Relaxed surfaces of VMg4O5 (C2/m)

Miller indices refer to the conventional cell with roughly a = 9.9 Å, b = 3.0 Å, c = 7.3 Å, beta = 119.5°. A slab's termination, or an adsorbate's site, needn't be the most stable one. Unless it was free, the lattice is the bulk crystal's, which may come from another functional.

A (31-2) slab with O added as an adsorbate (Mg16O21V4), relaxed in r2SCAN+U with the first 10 atoms held:
41
Lattice="-0.0123 6.6813 0 -6.7031 0 0 0 0 20.9854" pbc="T T F"
O -6.025 2.054 5.997
V 0 0.019 6.085
O -2.053 0.681 6.082
Mg -4.028 1.341 6.106
Mg -1.363 2.667 6.113
O -3.367 3.336 6.072
Mg -5.372 4.02 6.095
O -0.707 4.638 6.081
Mg -2.69 5.334 6.123
O -4.668 6.004 6.069
Mg -2.024 0.656 8.202
O -4.017 1.307 8.192
V -6.053 1.974 8.166
O -1.386 2.664 8.191
Mg -3.359 3.312 8.163
O -5.372 4.031 8.185
Mg -0.709 4.656 8.169
O -2.699 5.33 8.195
Mg -4.7 6.018 8.188
O -0.032 6.622 8.202
O -3.441 3.329 10.223
O -0.636 4.612 10.229
O -2.015 0.669 10.277
O -6.049 1.943 10.308
Mg -1.397 2.645 10.343
V -5.361 3.944 10.278
Mg -2.72 5.333 10.293
O -4.718 5.971 10.293
Mg -6.707 6.636 10.335
Mg -4.029 1.302 10.375
O -5.508 3.898 12.158
O -2.569 5.364 12.254
Mg -2.034 0.651 12.402
Mg -6.059 1.925 12.415
O -1.383 2.648 12.439
Mg -0.701 4.652 12.381
O -6.691 6.637 12.417
O -4.047 1.302 12.473
V -4.662 5.903 12.736
Mg -3.393 3.465 12.834
O -4.257 4.87 14.079

A (31-2) slab with O added as an adsorbate (Mg16O21V4), relaxed in r2SCAN+U with the first 10 atoms held:
41
Lattice="-0.0123 6.6813 0 -6.7031 0 0 0 0 20.9854" pbc="T T F"
O -6.025 2.054 5.997
V 0 0.019 6.085
O -2.053 0.681 6.082
Mg -4.028 1.341 6.106
Mg -1.363 2.667 6.113
O -3.367 3.336 6.072
Mg -5.372 4.02 6.095
O -0.707 4.638 6.081
Mg -2.69 5.334 6.123
O -4.668 6.004 6.069
Mg -2.033 0.652 8.205
O -4.021 1.312 8.195
V -6.056 1.98 8.16
O -1.388 2.663 8.194
Mg -3.353 3.322 8.182
O -5.356 4.029 8.191
Mg -0.72 4.66 8.166
O -2.701 5.328 8.207
Mg -4.695 6.014 8.189
O -0.037 6.625 8.198
O -0.633 4.623 10.222
O -2.057 0.654 10.28
Mg -4.055 1.279 10.34
O -6.056 1.971 10.283
Mg -1.356 2.662 10.342
O -3.402 3.33 10.265
V -5.416 3.98 10.282
O -4.732 5.975 10.294
Mg -0.038 6.639 10.311
Mg -2.709 5.332 10.369
O -5.313 3.844 12.16
O -0.109 0.067 12.278
Mg -2.051 0.651 12.4
O -4.046 1.29 12.43
Mg -6.081 1.942 12.389
O -1.361 2.694 12.433
Mg -3.33 3.321 12.424
O -2.721 5.323 12.466
V -4.799 5.943 12.747
Mg -0.577 4.755 12.842
O -5.729 5.355 14.097

A (31-2) slab with O added as an adsorbate (Mg16O21V4, net moment 2 μB), relaxed in r2SCAN+U with the first 10 atoms held:
41
Lattice="-0.0123 6.6813 0 -6.7031 0 0 0 0 20.9854" pbc="T T F"
O -6.025 2.054 5.997
V 0 0.019 6.085
O -2.053 0.681 6.082
Mg -4.028 1.341 6.106
Mg -1.363 2.667 6.113
O -3.367 3.336 6.072
Mg -5.372 4.02 6.095
O -0.707 4.638 6.081
Mg -2.69 5.334 6.123
O -4.668 6.004 6.069
O -5.37 4.03 8.147
Mg -2.023 0.646 8.193
O -4.011 1.314 8.197
V -6.049 1.988 8.175
O -1.385 2.66 8.201
Mg -3.373 3.326 8.185
Mg -0.7 4.651 8.185
O -2.702 5.326 8.202
Mg -4.708 6.003 8.176
O -0.041 6.622 8.208
O -2.017 0.639 10.302
Mg -4.049 1.285 10.301
O -6.071 1.936 10.34
Mg -1.361 2.636 10.297
O -3.348 3.292 10.3
V -5.386 3.981 10.288
O -0.735 4.652 10.304
Mg -2.74 5.331 10.295
O -4.711 6.013 10.271
Mg -6.707 6.629 10.308
Mg -2.036 0.64 12.37
O -4.058 1.278 12.389
Mg -6.057 1.959 12.393
O -1.36 2.64 12.425
Mg -3.369 3.311 12.374
O -5.365 4.012 12.439
Mg -0.697 4.637 12.377
O -2.752 5.332 12.387
O -6.7 6.615 12.399
V -4.72 5.977 12.792
O -4.707 6.008 14.375
